Relaxed structures from a DFT study of interstitial H near the interface of amorphous Al2O3 on amorphous In3GaZn2O8

They can include metastable forms and reference structures, such as a clean host or a free molecule. Learned potentials proposed many of the starting structures, and made any amorphous part.

A periodic cell (Al52Ga10HIn30O158Zn20, charge +1), relaxed in r2SCAN:
271
Lattice="11 0 0 0 11 0 0 0 26.1985" pbc="T T T"
O 7.519 9.478 0.249
O 0.313 10.06 0.2
In 8.219 3.527 0.42
O 5.522 7.156 0.62
In 2.543 3.751 0.677
Zn 6.932 0.245 0.825
Zn 3.582 0.344 0.779
O 9.175 5.205 1.041
Ga 5.722 5.279 1.069
In 3.438 7.45 1.095
In 9.371 9.096 1.099
O 5.966 3.202 1.169
O 1.284 7.719 1.154
O 3.847 5.217 1.432
In 0.062 6.012 1.452
Zn 0.041 2.403 1.636
O 9.171 2.252 1.717
O 3.266 9.674 1.734
O 3.299 2.035 1.933
Zn 1.329 9.717 1.941
O 1.018 3.967 2.291
O 5.847 0.118 2.444
O 9.418 7.499 2.448
O 0.862 0.775 2.556
O 8.85 10.539 2.554
In 5.337 2.129 2.821
O 6.481 5.641 2.814
Zn 8.424 5.745 2.759
O 3.901 7.279 3.147
Zn 4.182 5.223 3.43
Ga 10.315 0.079 3.523
Ga 2.333 1.51 3.472
Zn 8.888 2.756 3.542
O 0.546 6.496 3.631
O 0.248 9.432 3.617
In 4.292 9.433 3.564
O 7.183 1.979 3.939
O 9.445 4.529 4.052
In 7.268 10.687 4.142
Ga 10.189 7.741 4.153
O 6.162 8.901 4.202
O 3.529 0.335 4.29
O 4.737 3.539 4.252
Zn 2.291 7.102 4.271
In 0.656 4.428 4.353
O 10.106 1.54 4.579
In 6.452 6.896 4.693
O 2.668 5.281 4.801
O 1.814 2.572 4.893
O 8.569 7.136 5.08
O 2.977 8.644 5.251
Zn 1.232 9.489 5.313
O 8.905 10.175 5.497
In 6.391 2.876 5.647
O 6.874 4.989 5.801
O 10.906 8.115 5.904
O 6.328 0.468 5.95
Zn 4.3 0.489 6.06
In 3.247 3.852 6.105
In 8.994 5.039 6.104
In 9.255 1.037 6.433
O 0.148 4.823 6.38
O 5.242 6.941 6.407
Zn 1.302 1.572 6.532
O 4.605 2.362 6.652
O 8.261 2.952 6.713
O 1.497 10.659 6.771
In 8.951 8.482 6.933
Zn 0.391 6.594 7.114
In 3.857 8.234 7.146
Zn 5.995 5.5 7.501
O 10.754 1.748 7.626
O 4.318 10.285 7.635
O 2.227 2.865 7.746
O 9.408 6.461 7.691
O 4.184 4.777 7.946
O 7.166 8.752 7.986
In 6.453 10.739 7.954
O 1.683 7.785 8.06
Ga 0.935 9.579 8.117
O 8.356 0.585 8.282
O 10.173 9.456 8.545
In 4.166 2.63 8.723
In 7.927 2.725 8.806
O 6.044 1.729 8.97
In 0.491 3.118 8.984
O 7.044 4.729 9.035
O 4.362 7.966 9.207
Zn 8.837 5.708 9.381
O 9.605 3.874 9.679
In 3.808 5.642 9.766
O 1.724 9.831 9.842
In 3.89 10.086 9.809
In 6.468 8.081 9.888
In 9.557 10.973 9.909
O 3.39 1.166 10.011
Zn 1.404 7.874 10.132
O 5.993 10.186 10.187
O 1.919 4.059 10.309
O 10.935 1.482 10.429
O 8.272 7.255 10.42
O 4.619 3.686 10.607
Zn 1.63 0.678 10.656
Zn 6.23 1.139 10.832
O 8.162 1.462 10.771
O 5.517 6.308 10.905
Zn 6.452 4.601 11.017
O 10.984 6.882 11.023
O 2.686 6.764 11.115
Ga 3.128 3.019 11.535
Ga 9.519 7.848 11.576
In 9.386 2.808 11.671
O 9.897 9.69 11.691
In 1.231 5.383 11.908
O 3.737 9.558 11.982
O 2.256 1.565 12.324
O 7.827 4.208 12.301
In 4.412 7.435 12.255
O 10.959 3.718 12.532
O 5.429 1.206 12.575
O 6.217 8.469 12.595
O 2.901 4.34 12.817
Zn 5.513 10.288 12.753
O 10.177 1.085 13.338
O 8.791 7.563 13.322
Ga 10.487 10.141 13.432
Ga 0.966 1.654 13.57
In 2.527 9.429 13.622
O 0.585 8.549 13.759
H 9.531 7.487 13.938
O 0.7 5.756 13.965
O 3.388 7.488 14.005
Ga 5.912 2.047 14.109
O 5.676 3.897 14.073
Al 7.528 4.228 14.073
Al 10.912 4.238 14.202
Zn 3.892 4.599 14.336
O 7.718 2.42 14.428
O 1.258 10.961 14.43
In 7.104 8.42 14.473
O 6.314 10.376 14.621
O 0.885 2.932 14.841
O 9.314 4.548 14.819
Al 0.719 7.188 14.908
O 9.373 10.025 14.9
O 7.215 5.749 15.207
In 9.083 1.141 15.311
O 10.102 7.26 15.725
O 3.028 9.393 15.678
O 5.208 1.57 15.822
O 4.015 5.762 15.913
Al 8.886 5.931 15.883
Al 3.616 7.631 15.855
O 5.57 7.68 15.906
Al 6.082 0.041 16.22
O 1.873 6.883 16.171
Al 1.773 10.509 16.225
O 2.959 3.529 16.322
Al 5.753 5.853 16.343
Al 9.703 8.963 16.291
O 8.016 8.447 16.536
Al 1.205 2.665 16.608
O 10.341 2.079 16.738
Al 2.325 5.199 16.695
O 7.732 0.408 16.797
O 2.011 1.118 16.819
Al 4.509 2.846 16.909
O 0.262 9.685 16.894
O 0.564 4.357 17.028
O 5.727 4.158 17.134
O 8.82 5.124 17.432
Al 6.484 8.285 17.44
O 5.436 9.851 17.35
Al 9.729 3.572 17.475
O 3.798 7.762 17.84
O 8 2.871 17.877
O 6.585 6.4 17.916
Al 7.21 4.446 18.096
O 2.551 10.252 18.183
Al 4.054 9.413 18.344
Al 7.842 1.21 18.368
O 4.181 2.003 18.408
O 2.482 5.327 18.445
Al 2.505 1.115 18.688
O 1.379 2.588 18.713
Al 0.796 9.629 18.655
Al 2.664 6.982 18.953
Al 1.051 4.402 19.104
O 1.274 8.01 19.148
O 6.407 0.59 19.177
O 10.166 3.51 19.228
O 6.765 8.559 19.199
O 10.102 9.115 19.243
O 9.284 0.883 19.355
O 10.962 5.776 19.44
O 0.761 0.228 19.526
Al 10.843 1.849 19.529
Al 7.149 6.829 19.663
O 7.459 4.774 19.843
Al 10.607 7.464 19.908
Al 5.026 1.562 19.963
Al 9.37 5.071 20.003
O 8.859 6.844 20.029
O 4.476 9.38 20.129
Al 6.32 10.001 20.291
Al 9.422 10.357 20.263
O 3.299 0.907 20.379
O 3.369 6.802 20.55
O 5.865 6.411 20.839
O 1.781 4.322 20.887
O 5.867 2.859 20.952
O 7.915 10.22 21.065
O 0.415 1.921 21.249
Al 6.067 4.662 21.325
Al 4.765 7.783 21.302
O 5.503 0.391 21.388
Al 0.912 0.206 21.469
O 2.031 9.839 21.528
Al 3.745 10.512 21.484
Al 2.881 5.514 21.644
O 0.094 7.451 21.619
O 9.783 4.658 21.658
O 10.367 10.419 21.726
O 6.113 8.803 21.945
Al 1.319 3.113 22.098
O 4.301 4.591 22.199
Al 6.45 1.699 22.313
Al 1.645 8.176 22.393
Al 0.05 5.782 22.551
O 3.566 8.288 22.585
O 8.114 2.308 22.699
Al 7.489 9.591 22.661
O 7.119 4.877 22.824
O 1.826 6.319 22.804
O 2.714 2.433 23.005
Al 8.754 4.112 22.998
O 0.588 4.063 23.343
O 3.925 10.927 23.298
O 0.973 0.436 23.416
Al 10.386 10.007 23.43
Al 4.086 3.425 23.528
O 8.913 8.912 23.468
O 6.959 0.095 23.561
O 5.532 2.414 23.689
O 9.749 5.905 23.781
Al 2.601 0.879 23.887
O 0.682 8.817 23.857
O 4.926 6.43 24.066
Al 6.477 5.768 24.244
Al 4.074 7.905 24.216
Al 8.502 1.526 24.273
Al 9.168 7.395 24.431
Al 5.351 10.804 24.362
O 9.785 0.331 24.561
O 9.293 3.367 24.611
O 7.473 7.125 24.841
O 5.318 9.095 24.819
Al 0.029 3.841 24.981
O 3.953 3.394 25.311
O 2.745 8.039 25.343
Al 0.484 0.599 25.371
O 2.303 0.619 25.561
Al 5.639 2.598 25.603
O 6.535 4.604 25.577
Al 0.949 8.402 25.627
O 7.414 1.792 25.662
O 5.142 0.773 25.836
O 10.19 7.777 25.805
Al 6.484 8.222 25.84
O 0.405 2.32 25.865
O 0.966 4.945 25.989

A periodic cell (Al52Ga10HIn30O158Zn20, charge +1), relaxed in r2SCAN:
271
Lattice="11 0 0 0 11 0 0 0 26.1985" pbc="T T T"
O 0.315 10.057 0.204
O 7.519 9.471 0.251
In 8.23 3.514 0.42
O 5.532 7.155 0.637
In 2.549 3.739 0.677
Zn 6.923 0.235 0.82
Zn 3.583 0.333 0.772
O 9.187 5.186 1.059
Ga 5.731 5.273 1.073
In 3.441 7.438 1.089
In 9.367 9.079 1.102
O 5.973 3.193 1.174
O 1.283 7.709 1.155
O 3.854 5.205 1.433
In 0.071 5.997 1.457
Zn 0.046 2.4 1.634
O 9.177 2.238 1.726
O 3.27 9.664 1.733
O 3.309 2.021 1.934
Zn 1.333 9.7 1.939
O 1.028 3.955 2.299
O 5.854 0.102 2.451
O 9.411 7.486 2.46
O 0.872 0.766 2.554
O 8.853 10.516 2.567
In 5.347 2.117 2.825
O 6.49 5.623 2.824
Zn 8.435 5.718 2.774
O 3.897 7.262 3.144
Zn 4.176 5.205 3.429
Ga 10.331 0.069 3.504
Ga 2.346 1.492 3.472
Zn 8.891 2.724 3.554
O 0.538 6.472 3.637
O 0.25 9.416 3.621
In 4.298 9.415 3.559
O 7.182 1.955 3.954
O 9.451 4.496 4.074
Ga 10.184 7.722 4.162
O 6.161 8.878 4.215
In 7.274 10.661 4.153
O 3.541 0.318 4.295
O 4.739 3.526 4.261
Zn 2.284 7.084 4.261
In 0.657 4.406 4.366
O 10.092 1.495 4.594
In 6.458 6.867 4.693
O 2.663 5.266 4.808
O 1.819 2.55 4.893
O 8.57 7.098 5.099
O 2.974 8.621 5.245
Zn 1.228 9.463 5.315
O 8.879 10.122 5.539
In 6.399 2.843 5.67
O 6.877 4.954 5.822
O 10.906 8.08 5.91
O 6.353 0.442 5.981
Zn 4.321 0.459 6.063
In 3.262 3.828 6.096
In 8.993 4.994 6.128
O 0.152 4.781 6.414
O 5.269 6.926 6.416
In 9.243 0.987 6.452
Zn 1.314 1.535 6.523
O 4.607 2.335 6.659
O 8.262 2.91 6.741
O 1.496 10.625 6.778
In 8.941 8.429 6.95
Zn 0.394 6.563 7.125
In 3.859 8.206 7.128
Zn 5.995 5.476 7.518
O 10.757 1.745 7.589
O 4.333 10.24 7.615
O 2.231 2.848 7.74
O 9.407 6.413 7.72
O 4.172 4.766 7.946
In 6.456 10.681 7.981
O 1.678 7.736 8.079
O 7.214 8.704 8.103
Ga 0.939 9.53 8.112
O 8.361 0.541 8.324
O 10.177 9.384 8.54
In 4.156 2.595 8.728
In 7.94 2.682 8.839
In 0.476 3.147 8.907
O 6.048 1.714 8.981
O 7.042 4.683 9.052
O 4.357 7.937 9.19
Zn 8.855 5.676 9.415
O 9.611 3.817 9.705
In 3.698 5.726 9.692
O 1.683 9.799 9.849
In 3.869 10.016 9.797
O 3.39 1.073 9.938
In 9.504 10.83 9.931
In 6.48 8.051 10.011
Zn 1.242 7.906 10.203
O 5.98 10.168 10.178
O 1.843 4.089 10.314
O 10.915 1.369 10.364
Zn 1.651 0.673 10.617
O 4.547 3.657 10.591
O 8.195 7.051 10.609
Zn 6.189 1.104 10.829
O 8.136 1.458 10.821
Zn 6.294 4.566 10.918
O 5.409 6.277 10.885
O 2.603 6.799 11.097
O 10.88 6.88 11.098
In 9.611 2.545 11.641
Ga 3.052 3.119 11.55
O 9.727 9.598 11.728
Ga 9.386 7.711 11.846
In 1.172 5.432 11.944
O 3.706 9.556 11.978
H 8.118 5.391 12.215
In 4.349 7.414 12.248
O 2.209 1.636 12.269
O 7.7 4.527 12.376
O 10.792 3.858 12.53
O 6.188 8.442 12.496
O 5.411 1.173 12.574
Zn 5.496 10.252 12.746
O 2.887 4.426 12.828
O 10.266 1.022 13.293
Ga 10.407 10.051 13.416
Ga 1.052 1.58 13.643
O 8.783 7.411 13.551
In 2.545 9.435 13.661
O 0.597 8.588 13.76
O 0.685 5.76 14.013
O 3.395 7.504 14.012
Ga 5.92 2.009 14.094
O 5.661 3.849 14.094
Al 7.484 4.246 14.204
Al 10.861 4.26 14.228
O 7.755 2.418 14.3
Zn 3.872 4.559 14.382
In 7.139 8.36 14.405
O 1.382 10.986 14.503
O 6.328 10.331 14.595
O 0.867 2.94 14.805
O 9.271 4.557 14.876
Al 0.649 7.216 14.926
O 9.401 10.078 14.945
In 9.098 1.163 15.307
O 7.166 5.73 15.263
O 3.08 9.409 15.713
O 5.226 1.559 15.811
Al 8.873 6.056 15.847
O 4.005 5.778 15.92
O 10.175 7.286 15.91
Al 3.619 7.644 15.859
O 5.575 7.695 15.902
O 1.878 6.922 16.146
Al 6.095 0.016 16.191
O 2.966 3.551 16.278
Al 9.719 8.976 16.322
Al 1.828 10.526 16.273
Al 5.724 5.881 16.38
O 8.028 8.442 16.539
Al 1.203 2.69 16.59
O 10.341 2.122 16.716
Al 2.304 5.236 16.673
O 7.728 0.443 16.773
O 2.026 1.159 16.837
Al 4.515 2.854 16.895
O 0.284 9.735 16.909
O 0.567 4.382 16.986
O 5.717 4.171 17.145
Al 9.731 3.643 17.431
O 8.811 5.187 17.412
Al 6.498 8.301 17.429
O 5.453 9.865 17.355
O 8.006 2.909 17.837
O 3.804 7.773 17.849
O 6.563 6.42 17.938
Al 7.221 4.488 18.078
O 2.566 10.282 18.186
Al 7.842 1.251 18.344
Al 4.063 9.426 18.335
O 4.183 2.03 18.403
O 2.472 5.346 18.428
Al 2.508 1.152 18.692
O 1.378 2.623 18.713
Al 0.798 9.654 18.658
Al 2.66 6.998 18.948
Al 1.054 4.426 19.11
O 6.417 0.625 19.171
O 10.164 3.543 19.197
O 1.28 8.039 19.159
O 6.77 8.583 19.198
O 10.102 9.14 19.24
O 9.282 0.912 19.337
O 10.97 5.799 19.447
O 0.765 0.256 19.524
Al 10.838 1.882 19.516
Al 7.152 6.855 19.666
O 7.463 4.791 19.837
Al 10.607 7.487 19.905
Al 5.034 1.59 19.954
Al 9.37 5.092 19.992
O 8.862 6.865 20.034
O 4.478 9.404 20.126
Al 6.325 10.027 20.278
Al 9.421 10.387 20.252
O 3.303 0.941 20.379
O 3.373 6.814 20.543
O 5.873 6.433 20.849
O 1.79 4.338 20.887
O 5.87 2.882 20.952
O 7.917 10.245 21.06
O 0.409 1.945 21.242
Al 6.078 4.683 21.319
Al 4.765 7.806 21.292
O 5.509 0.414 21.381
Al 0.911 0.229 21.461
O 2.038 9.863 21.53
Al 3.75 10.543 21.473
O 9.786 4.667 21.648
Al 2.889 5.531 21.644
O 0.093 7.472 21.619
O 10.367 10.438 21.719
O 6.109 8.826 21.945
Al 1.323 3.127 22.095
O 4.306 4.608 22.205
Al 6.452 1.721 22.305
Al 1.647 8.191 22.387
Al 0.049 5.795 22.54
O 3.566 8.286 22.585
O 8.118 2.316 22.697
Al 7.494 9.603 22.65
O 7.124 4.884 22.827
O 1.823 6.331 22.8
O 2.717 2.445 23.005
Al 8.763 4.122 22.996
O 0.588 4.073 23.341
O 3.932 10.938 23.292
O 0.973 0.453 23.413
Al 10.386 10.013 23.419
Al 4.092 3.436 23.528
O 8.914 8.917 23.459
O 6.968 0.102 23.564
O 5.538 2.423 23.69
O 9.747 5.911 23.772
Al 2.604 0.887 23.882
O 0.685 8.83 23.857
O 4.925 6.427 24.099
Al 6.48 5.765 24.249
Al 4.071 7.904 24.215
Al 8.495 1.516 24.265
Al 9.166 7.401 24.422
Al 5.356 10.803 24.356
O 9.786 0.329 24.559
O 9.297 3.372 24.612
O 7.475 7.126 24.842
O 5.314 9.096 24.823
Al 0.035 3.836 24.978
O 3.958 3.391 25.313
O 2.742 8.037 25.345
Al 0.485 0.595 25.366
O 2.306 0.614 25.556
Al 5.644 2.596 25.604
O 6.544 4.602 25.585
Al 0.947 8.402 25.625
O 7.419 1.788 25.663
O 5.147 0.769 25.835
O 10.189 7.775 25.801
Al 6.481 8.218 25.84
O 0.409 2.315 25.865
O 0.972 4.936 25.994

A periodic cell (Al52Ga10HIn30O158Zn20, net moment 1 μB), relaxed in r2SCAN:
271
Lattice="11 0 0 0 11 0 0 0 26.1985" pbc="T T T"
O 7.545 9.484 0.23
O 0.337 10.073 0.198
In 8.229 3.533 0.401
In 2.557 3.741 0.646
O 5.534 7.17 0.601
Zn 3.597 0.337 0.763
Zn 6.947 0.25 0.797
O 9.23 5.192 0.995
Ga 5.728 5.282 1.035
O 5.975 3.196 1.136
In 3.46 7.461 1.096
O 1.309 7.738 1.146
In 9.401 9.111 1.068
O 3.853 5.222 1.412
In 0.099 6.022 1.417
Zn 0.046 2.407 1.629
O 9.175 2.242 1.695
O 3.273 9.673 1.728
O 3.291 2.027 1.911
Zn 1.335 9.717 1.961
O 1.04 3.969 2.266
O 5.859 0.117 2.41
O 9.463 7.495 2.394
O 0.863 0.779 2.568
O 8.869 10.518 2.565
O 6.535 5.633 2.732
Zn 8.471 5.733 2.71
In 5.334 2.122 2.782
O 3.932 7.263 3.162
Zn 4.117 5.185 3.414
Ga 10.328 0.076 3.536
Ga 2.342 1.524 3.475
Zn 8.874 2.729 3.523
O 0.578 6.5 3.608
In 4.279 9.446 3.567
O 0.264 9.432 3.653
O 7.162 1.97 3.927
O 9.449 4.505 4.005
Ga 10.216 7.733 4.106
In 7.272 10.701 4.126
O 4.705 3.52 4.205
O 6.158 8.925 4.199
O 3.558 0.357 4.278
In 0.649 4.423 4.322
Zn 2.313 7.114 4.299
In 6.413 6.882 4.548
O 10.053 1.516 4.601
O 2.652 5.276 4.821
O 1.777 2.557 4.899
O 8.55 7.125 4.984
O 2.937 8.708 5.237
Zn 1.177 9.49 5.423
O 8.882 10.171 5.534
In 6.324 2.877 5.617
O 6.863 4.99 5.66
O 10.854 8.082 5.91
Zn 4.349 0.465 6.04
O 6.383 0.486 5.989
In 8.965 4.998 6.055
In 3.167 3.857 6.166
O 0.105 4.842 6.319
O 5.165 6.915 6.251
In 9.166 1.051 6.464
Zn 1.19 1.565 6.542
O 4.534 2.337 6.611
O 8.141 2.961 6.745
In 8.876 8.401 6.782
O 1.161 10.634 6.933
Zn 0.384 6.56 7.097
In 3.872 8.215 7.119
Zn 5.9 5.483 7.304
O 10.619 1.993 7.521
O 4.346 10.261 7.616
O 2.14 2.833 7.749
O 9.352 6.449 7.661
O 1.756 7.747 7.935
O 7.195 8.748 7.941
O 4.201 4.68 8.032
In 6.466 10.765 8.009
Ga 0.902 9.453 8.298
O 8.38 0.572 8.387
In 4.024 2.515 8.689
In 7.801 2.795 8.832
O 6.861 4.866 8.926
O 5.973 1.705 8.963
O 10.175 9.191 8.987
In 0.406 3.044 9.076
O 4.417 7.933 9.204
Zn 8.672 5.667 9.283
O 9.478 3.906 9.731
In 6.602 8.057 9.805
In 3.971 10.056 9.817
Zn 2.241 7.499 9.879
O 1.838 9.633 9.905
O 3.296 1.035 9.962
In 4.75 5.266 9.979
In 9.33 0.062 10.162
O 6.111 10.077 10.242
O 10.89 1.381 10.406
O 1.796 3.798 10.434
Zn 1.548 0.484 10.642
O 8.532 7.201 10.578
Ga 10.172 8.122 10.588
O 4.607 3.304 10.727
O 0.505 6.9 10.734
O 7.992 1.695 10.875
Zn 5.979 1.805 10.962
O 3.195 6.313 11.09
O 6.011 6.453 11.157
Ga 2.997 2.843 11.584
O 9.902 9.622 11.711
In 9.233 3.042 11.755
In 1.4 5.32 11.901
O 3.852 9.445 11.953
Zn 7.729 6.321 12.203
O 2.196 1.331 12.324
In 4.566 7.421 12.33
Zn 5.769 10.232 12.326
O 5.435 1.061 12.619
O 10.937 3.611 12.619
O 7.973 4.475 12.695
O 6.42 8.48 12.777
O 2.842 4.11 12.928
O 10.187 0.916 13.423
Ga 10.524 10.018 13.471
Ga 0.937 1.582 13.588
In 2.624 9.462 13.618
H 9.38 7.426 13.725
O 0.652 8.514 13.75
O 0.642 5.753 13.896
O 8.541 7.018 13.977
O 3.439 7.508 13.991
O 5.624 3.543 14.189
Ga 5.992 1.653 14.256
Al 7.354 4.02 14.293
Al 10.964 4.192 14.278
O 7.788 2.275 14.448
Zn 3.883 4.271 14.448
O 1.324 10.914 14.49
In 7.202 8.697 14.663
O 6.415 10.639 14.769
O 0.966 2.868 14.858
Al 0.73 7.155 14.911
O 9.339 9.842 14.909
O 9.527 4.374 15.272
In 9.183 1.058 15.387
O 7.175 5.425 15.423
O 3.111 9.379 15.7
Al 8.883 5.997 15.834
Al 3.669 7.607 15.829
O 4.059 5.729 15.874
O 10.24 7.235 15.899
O 5.65 7.657 15.928
O 5.292 1.543 16.061
O 1.942 6.858 16.122
Al 1.85 10.495 16.239
O 3.035 3.506 16.323
Al 5.736 5.822 16.436
Al 9.777 8.892 16.391
Al 6.191 0.077 16.466
Al 1.266 2.633 16.635
Al 2.395 5.195 16.685
O 8.077 8.41 16.664
O 10.424 2.062 16.793
O 7.893 0.348 16.926
O 2.09 1.099 16.851
O 0.311 9.716 16.907
Al 4.551 2.847 17.021
O 0.681 4.364 17.007
Al 9.78 3.711 17.235
O 5.679 4.181 17.326
O 5.499 9.794 17.425
O 8.858 5.27 17.528
Al 6.522 8.23 17.514
O 8.044 2.928 17.755
O 3.831 7.732 17.842
O 6.571 6.415 17.99
Al 7.272 4.492 18.095
O 2.598 10.239 18.216
Al 7.913 1.314 18.402
O 2.543 5.325 18.439
Al 4.078 9.375 18.357
O 4.157 2.02 18.503
Al 2.522 1.106 18.723
O 1.432 2.602 18.704
Al 0.838 9.646 18.658
Al 1.076 4.415 19.049
Al 2.687 6.974 18.956
O 6.435 0.654 19.145
O 10.209 3.563 19.102
O 1.311 8.027 19.151
O 10.133 9.144 19.233
O 6.809 8.553 19.264
O 9.308 0.956 19.415
O 0.038 5.81 19.438
O 0.788 0.259 19.493
Al 10.862 1.91 19.46
Al 7.196 6.823 19.711
O 7.492 4.768 19.862
Al 9.425 5.077 19.906
Al 10.638 7.483 19.901
Al 5.034 1.568 20
O 8.908 6.851 20.037
O 4.507 9.374 20.139
Al 6.351 10.014 20.287
Al 9.45 10.395 20.251
O 3.288 0.894 20.443
O 3.41 6.813 20.55
O 1.816 4.335 20.87
O 5.908 6.413 20.879
O 5.897 2.854 20.973
O 7.943 10.251 21.06
O 0.433 1.95 21.205
Al 6.117 4.656 21.312
Al 4.809 7.787 21.308
Al 0.949 0.239 21.419
O 5.537 0.385 21.375
O 2.03 9.832 21.511
Al 3.753 10.476 21.495
O 9.821 4.662 21.595
Al 2.915 5.516 21.628
O 0.114 7.476 21.616
O 10.404 10.447 21.705
O 6.146 8.814 21.966
Al 1.34 3.127 22.067
O 4.334 4.596 22.192
Al 6.492 1.692 22.312
Al 1.664 8.186 22.377
Al 0.073 5.788 22.497
O 3.595 8.322 22.576
O 8.152 2.313 22.681
Al 7.528 9.607 22.652
O 7.158 4.873 22.819
O 1.853 6.33 22.78
O 2.73 2.449 22.994
Al 8.804 4.131 22.955
O 0.601 4.07 23.317
O 3.945 10.935 23.291
O 0.993 0.456 23.395
Al 10.434 10.037 23.404
O 6.982 0.104 23.548
Al 4.114 3.425 23.506
O 8.958 8.934 23.454
O 5.556 2.406 23.68
O 9.767 5.91 23.733
O 0.721 8.841 23.849
Al 2.619 0.893 23.865
O 4.964 6.454 24.044
Al 6.512 5.779 24.22
Al 4.1 7.92 24.205
Al 8.551 1.56 24.261
Al 5.375 10.811 24.345
Al 9.205 7.405 24.398
O 9.817 0.348 24.554
O 9.322 3.377 24.589
O 7.508 7.138 24.822
O 5.339 9.109 24.816
Al 0.054 3.855 24.959
O 3.978 3.399 25.29
O 2.772 8.042 25.336
Al 0.509 0.613 25.362
O 2.325 0.626 25.541
O 7.439 1.8 25.637
Al 5.657 2.591 25.581
O 6.557 4.623 25.562
Al 0.981 8.417 25.613
O 5.161 0.774 25.823
O 10.228 7.779 25.776
Al 6.509 8.227 25.822
O 0.434 2.337 25.857
O 1.003 4.959 25.959
